Relaxed point defects in Ba2ZnO3 (C2/c)

Each is one defect in a periodic cell, named by the atoms that it adds and removes. Nearby atoms may have rearranged, and its site needn't be the most stable one. Unless it was free, the lattice is the bulk crystal's, which may come from another functional.

One interstitial Fe atom (Ba24FeO36Zn12, charge +3, atomic moments summing to 4.7 μB), loosely relaxed in r2SCAN:
73
Lattice="-8.7734 -5.6882 -0.0256 -8.7734 5.6882 -0.0256 0.7622 0 -12.5602" pbc="T T T"
O -9.741 -1.182 -12.17
O -3.695 -1.003 -12.087
O -6.736 4.55 -12.125
Ba -12.587 -1.135 -11.849
Ba -6.375 -1.121 -11.658
Ba -9.53 4.474 -11.702
Ba -8.874 -3.419 -10.995
O -6.218 -3.803 -10.945
O -9.432 1.817 -10.805
O -3.166 2.056 -10.654
Ba -12.361 2.345 -10.74
Ba -6.758 2.33 -10.683
Zn -9.471 -0.114 -10.559
Zn -15.322 -0.03 -10.534
Zn -3.596 0.052 -10.419
Fe -11.133 -2.54 -9.452
O -8.152 -1.124 -9.488
O -11.136 -0.692 -9.45
O -8.221 -5.552 -9.437
O -14.117 -1.122 -9.413
O -2.36 -1.088 -9.426
O -5.275 0.135 -9.445
Zn -6.942 -0.034 -8.37
Zn -1.128 0.061 -8.435
Zn -12.799 -0.116 -8.337
O -10.328 -3.628 -8.219
Ba -6.738 -3.357 -8.198
Ba -9.912 2.348 -8.165
O -12.839 1.816 -8.1
O -7.281 1.882 -7.936
Ba -4.624 2.27 -7.886
Ba -3.967 -1.217 -7.178
Ba -7.123 4.566 -7.222
Ba -9.684 -1.13 -7.051
O -6.761 -1.139 -6.752
O -9.801 4.689 -6.794
O -12.531 -1.184 -6.727
O -7.106 -4.545 -5.909
O -9.976 1.144 -5.81
O -4.196 1.069 -5.782
Ba -12.749 1.161 -5.376
Ba -9.907 -4.439 -5.34
Ba -7 1.149 -5.246
O -6.689 3.742 -4.685
O -9.498 -1.889 -4.575
O -3.747 -1.947 -4.604
Ba -6.879 -2.35 -4.358
Ba -9.91 3.391 -4.378
Ba -12.835 -2.341 -4.346
Zn -15.719 -0.024 -4.315
Zn -9.862 0.023 -4.169
Zn -4.022 -0.037 -4.179
O -14.444 1.077 -3.261
O -11.524 -0.039 -3.167
O 0.155 0.014 -3.23
O -5.642 0.014 -3.064
O -8.594 1.074 -3.081
O -2.743 1.084 -3.145
Zn -13.193 0.013 -2.169
Zn -1.463 -0.039 -2.114
Ba -10.2 -2.341 -1.995
Zn -7.317 -0.028 -2.029
Ba -7.383 3.335 -1.96
Ba -4.351 -2.302 -1.943
O -13.543 -1.899 -1.764
O -10.513 3.739 -1.715
O -7.57 -1.95 -1.634
Ba -7.264 -4.54 -1.071
Ba -10.29 1.158 -0.967
Ba -4.354 1.248 -0.977
O -10.062 -4.619 -0.538
O -13.066 1.138 -0.533
O -7.154 1.141 -0.41
